Relaxed structures: Nb6RhNi

In Nb6RhNi, every Nb atom was replaced by Ti, Zr or W. Each began in the structure of Nb6RhNi, and the atoms and the lattice relaxed within its symmetry.

Nb6RhNi (Pm-3), relaxed in LDA (VASP):
{"group": "Pm-3", "cell": {"a": 5.062}, "sites": [["Nb", "6f", 0, 0.5, 0.2493], ["Ni", "1a", 0, 0, 0], ["Rh", "1b", 0.5, 0.5, 0.5]]}

Nb6RhNi (Pm-3), relaxed in MS-B86bl (VASP):
{"group": "Pm-3", "cell": {"a": 5.098}, "sites": [["Nb", "6f", 0, 0.5, 0.2494], ["Ni", "1a", 0, 0, 0], ["Rh", "1b", 0.5, 0.5, 0.5]]}

Nb6RhNi (Pm-3), relaxed in r2SCAN+rVV10 (our DFT code):
{"group": "Pm-3", "cell": {"a": 5.097}, "sites": [["Nb", "6f", 0, 0.5, 0.2493], ["Ni", "1a", 0, 0, 0], ["Rh", "1b", 0.5, 0.5, 0.5]]}

Nb6RhNi (Pm-3), relaxed in HSE06 (our DFT code):
{"group": "Pm-3", "cell": {"a": 5.089}, "sites": [["Nb", "6f", 0, 0.5, 0.2493], ["Ni", "1a", 0, 0, 0], ["Rh", "1b", 0.5, 0.5, 0.5]]}

Ti6RhNi (Pm-3), relaxed in PBEsol (our DFT code):
{"group": "Pm-3", "cell": {"a": 4.916}, "sites": [["Ni", "1a", 0, 0, 0], ["Rh", "1b", 0.5, 0.5, 0.5], ["Ti", "6f", 0, 0.5, 0.2447]]}

Ti6RhNi (Pm-3), relaxed in LDA (VASP):
{"group": "Pm-3", "cell": {"a": 4.863}, "sites": [["Ni", "1a", 0, 0, 0], ["Rh", "1b", 0.5, 0.5, 0.5], ["Ti", "6f", 0, 0.5, 0.244]]}

Ti6RhNi (Pm-3), relaxed in r2SCAN+rVV10 (our DFT code):
{"group": "Pm-3", "cell": {"a": 4.944}, "sites": [["Ni", "1a", 0, 0, 0], ["Rh", "1b", 0.5, 0.5, 0.5], ["Ti", "6f", 0, 0.5, 0.2439]]}

Ti6RhNi (Pm-3), relaxed in HSE06 (our DFT code):
{"group": "Pm-3", "cell": {"a": 4.948}, "sites": [["Ni", "1a", 0, 0, 0], ["Rh", "1b", 0.5, 0.5, 0.5], ["Ti", "6f", 0, 0.5, 0.2432]]}

Zr6RhNi (Pm-3), unstable to distortion according to a learned potential, relaxed in PBEsol (our DFT code):
{"group": "Pm-3", "cell": {"a": 5.34}, "sites": [["Ni", "1a", 0, 0, 0], ["Rh", "1b", 0.5, 0.5, 0.5], ["Zr", "6f", 0, 0.5, 0.2477]]}

Zr6RhNi (Pm-3), unstable to distortion according to a learned potential, relaxed in LDA (VASP):
{"group": "Pm-3", "cell": {"a": 5.295}, "sites": [["Ni", "1a", 0, 0, 0], ["Rh", "1b", 0.5, 0.5, 0.5], ["Zr", "6f", 0, 0.5, 0.2476]]}

Zr6RhNi (Pm-3), unstable to distortion according to a learned potential, relaxed in r2SCAN+rVV10 (our DFT code):
{"group": "Pm-3", "cell": {"a": 5.383}, "sites": [["Ni", "1a", 0, 0, 0], ["Rh", "1b", 0.5, 0.5, 0.5], ["Zr", "6f", 0, 0.5, 0.2469]]}

Zr6RhNi (Pm-3), unstable to distortion according to a learned potential, relaxed in HSE06 (our DFT code):
{"group": "Pm-3", "cell": {"a": 5.393}, "sites": [["Ni", "1a", 0, 0, 0], ["Rh", "1b", 0.5, 0.5, 0.5], ["Zr", "6f", 0, 0.5, 0.2467]]}

W6RhNi (Pm-3), relaxed in PBEsol (our DFT code):
{"group": "Pm-3", "cell": {"a": 4.916}, "sites": [["Ni", "1a", 0, 0, 0], ["Rh", "1b", 0.5, 0.5, 0.5], ["W", "6f", 0, 0.5, 0.2488]]}

W6RhNi (Pm-3), relaxed in LDA (VASP):
{"group": "Pm-3", "cell": {"a": 4.88}, "sites": [["Ni", "1a", 0, 0, 0], ["Rh", "1b", 0.5, 0.5, 0.5], ["W", "6f", 0, 0.5, 0.2485]]}

W6RhNi (Pm-3), relaxed in MS-B86bl (VASP):
{"group": "Pm-3", "cell": {"a": 4.928}, "sites": [["Ni", "1a", 0, 0, 0], ["Rh", "1b", 0.5, 0.5, 0.5], ["W", "6f", 0, 0.5, 0.2489]]}

W6RhNi (Pm-3), relaxed in r2SCAN+rVV10 (our DFT code):
{"group": "Pm-3", "cell": {"a": 4.923}, "sites": [["Ni", "1a", 0, 0, 0], ["Rh", "1b", 0.5, 0.5, 0.5], ["W", "6f", 0, 0.5, 0.2487]]}

W6RhNi (Pm-3), relaxed in HSE06 (our DFT code):
{"group": "Pm-3", "cell": {"a": 4.925}, "sites": [["Ni", "1a", 0, 0, 0], ["Rh", "1b", 0.5, 0.5, 0.5], ["W", "6f", 0, 0.5, 0.2491]]}

Zr6RhNi (Pm-3), held on the lattice of Nb6RhNi, relaxed in r2SCAN (our DFT code):
{"group": "Pm-3", "cell": {"a": 5.11}, "sites": [["Ni", "1a", 0, 0, 0], ["Rh", "1b", 0.5, 0.5, 0.5], ["Zr", "6f", 0, 0.5, 0.2454]]}

Zr6RhNi (Pm-3), held on the lattice of Nb6RhNi, relaxed in PBEsol (our DFT code):
{"group": "Pm-3", "cell": {"a": 5.072}, "sites": [["Ni", "1a", 0, 0, 0], ["Rh", "1b", 0.5, 0.5, 0.5], ["Zr", "6f", 0, 0.5, 0.2463]]}

Zr6RhNi (Pm-3), held on the lattice of Nb6RhNi, relaxed in LDA (VASP):
{"group": "Pm-3", "cell": {"a": 5.062}, "sites": [["Ni", "1a", 0, 0, 0], ["Rh", "1b", 0.5, 0.5, 0.5], ["Zr", "6f", 0, 0.5, 0.2464]]}

Zr6RhNi (Pm-3), held on the lattice of Nb6RhNi, relaxed in r2SCAN+rVV10 (our DFT code):
{"group": "Pm-3", "cell": {"a": 5.097}, "sites": [["Ni", "1a", 0, 0, 0], ["Rh", "1b", 0.5, 0.5, 0.5], ["Zr", "6f", 0, 0.5, 0.2454]]}

Zr6RhNi (Pm-3), held on the lattice of Nb6RhNi, relaxed in HSE06 (our DFT code):
{"group": "Pm-3", "cell": {"a": 5.089}, "sites": [["Ni", "1a", 0, 0, 0], ["Rh", "1b", 0.5, 0.5, 0.5], ["Zr", "6f", 0, 0.5, 0.2434]]}
